Relaxed surfaces of TiCo (Pm-3m)

Miller indices refer to the conventional cell with roughly a = 2.9 Å. A slab's termination, or an adsorbate's site, needn't be the most stable one. Unless it was free, the lattice is the bulk crystal's, which may come from another functional.

A (110) slab (7 Co and 7 Ti atoms, net moment 4.1 μB), relaxed in r2SCAN:
14
Lattice="2.9881 0 0 0 4.2258 0 0 0 27.3774" pbc="T T F"
Ti 0 0 7.295
Co 1.494 2.113 7.572
Co 1.494 0 9.445
Ti 0 2.113 9.447
Ti 0 0 11.573
Co 1.494 2.113 11.589
Co 1.494 0 13.689
Ti 0 2.113 13.689
Ti 0 0 15.804
Co 1.494 2.113 15.789
Co 1.494 0 17.932
Ti 0 2.113 17.93
Co 1.494 2.113 19.805
Ti 0 0 20.082

A (211) slab (9 Co and 9 Ti atoms, net moment 6.3 μB), relaxed in r2SCAN:
18
Lattice="4.2258 0 0 0 5.1755 0 0 0 24.4591" pbc="T T F"
Ti 0 0.003 7.438
Co 0 2.69 7.627
Ti 2.113 3.421 8.476
Co 2.113 0.794 8.644
Ti 0 1.757 9.781
Co 0 4.356 9.789
Co 2.113 2.599 11.014
Ti 2.113 5.169 10.993
Co 0 0.863 12.23
Ti 0 3.45 12.23
Co 2.113 4.302 13.445
Ti 2.113 1.732 13.466
Co 0 2.545 14.67
Ti 0 5.143 14.678
Co 2.113 0.931 15.815
Ti 2.113 3.479 15.983
Co 0 4.21 16.832
Ti 0 1.722 17.021

A (221) slab (22 Co and 22 Ti atoms, net moment 13.3 μB), relaxed in r2SCAN:
44
Lattice="6.6816 0 0 -2.6726 8.0179 0 0 0 25.6564" pbc="T T F"
Ti 3.947 7.993 7.506
Co 0.73 2.243 8.116
Co -0.733 6.648 8.118
Ti 2.706 0.885 8.324
Ti 1.345 4.926 8.376
Co 2.055 7.338 8.968
Co 3.225 3.317 9.056
Ti 4.039 5.698 9.245
Ti 5.315 1.873 9.251
Co 0.641 0.211 9.866
Co -0.609 4.254 9.887
Ti 1.326 2.652 10.338
Ti -0.019 6.697 10.333
Co 3.351 1.095 10.837
Co 1.978 5.141 10.801
Ti 4.003 3.561 11.318
Ti 2.682 7.576 11.311
Co 5.998 1.996 11.825
Co 4.669 6.013 11.823
Ti -0.008 4.456 12.324
Ti 1.336 0.443 12.351
Co 2.004 2.895 12.828
Co 0.668 6.904 12.828
Ti 4.017 1.335 13.332
Ti 2.672 5.348 13.305
Co 4.692 3.795 13.831
Co 3.349 7.796 13.834
Ti 0.006 2.23 14.338
Ti -1.345 6.232 14.345
Co 0.658 4.696 14.82
Co 2.031 0.649 14.855
Ti 2.683 3.139 15.318
Ti 1.355 7.112 15.323
Co 4.618 1.537 15.769
Co 3.368 5.58 15.79
Ti -0.03 0.092 16.411
Ti -1.306 3.918 16.405
Co 0.784 2.473 16.6
Co -0.719 6.471 16.689
Ti 2.664 0.864 17.281
Ti 1.303 4.906 17.333
Co 3.279 3.548 17.54
Co 2.069 7.161 17.538
Ti 4.071 5.816 18.15

A (111) slab (14 Co and 14 Ti atoms, net moment 7.1 μB), relaxed in r2SCAN:
28
Lattice="4.2258 0 0 0 7.3193 0 0 0 26.7763" pbc="T T F"
Co 0 0.023 7.857
Ti 2.113 6.064 8.239
Ti 0 2.457 8.266
Co 2.113 1.25 9.088
Co 0 4.859 9.187
Ti 2.113 3.662 9.86
Ti 0 7.313 9.943
Co 0 2.453 10.777
Co 2.113 6.083 10.777
Ti 2.113 1.231 11.649
Ti 0 4.87 11.659
Co 2.113 3.658 12.522
Co 0 0.002 12.563
Ti 0 2.44 13.388
Ti 2.113 6.099 13.388
Co 0 4.877 14.213
Co 2.113 1.221 14.254
Ti 0 0.009 15.117
Ti 2.113 3.649 15.127
Co 0 2.427 15.999
Co 2.113 6.116 15.999
Ti 0 4.886 16.834
Ti 2.113 1.218 16.916
Co 0 0.021 17.589
Co 2.113 3.63 17.688
Ti 0 2.423 18.51
Ti 2.113 6.134 18.538
Co 0 4.856 18.919
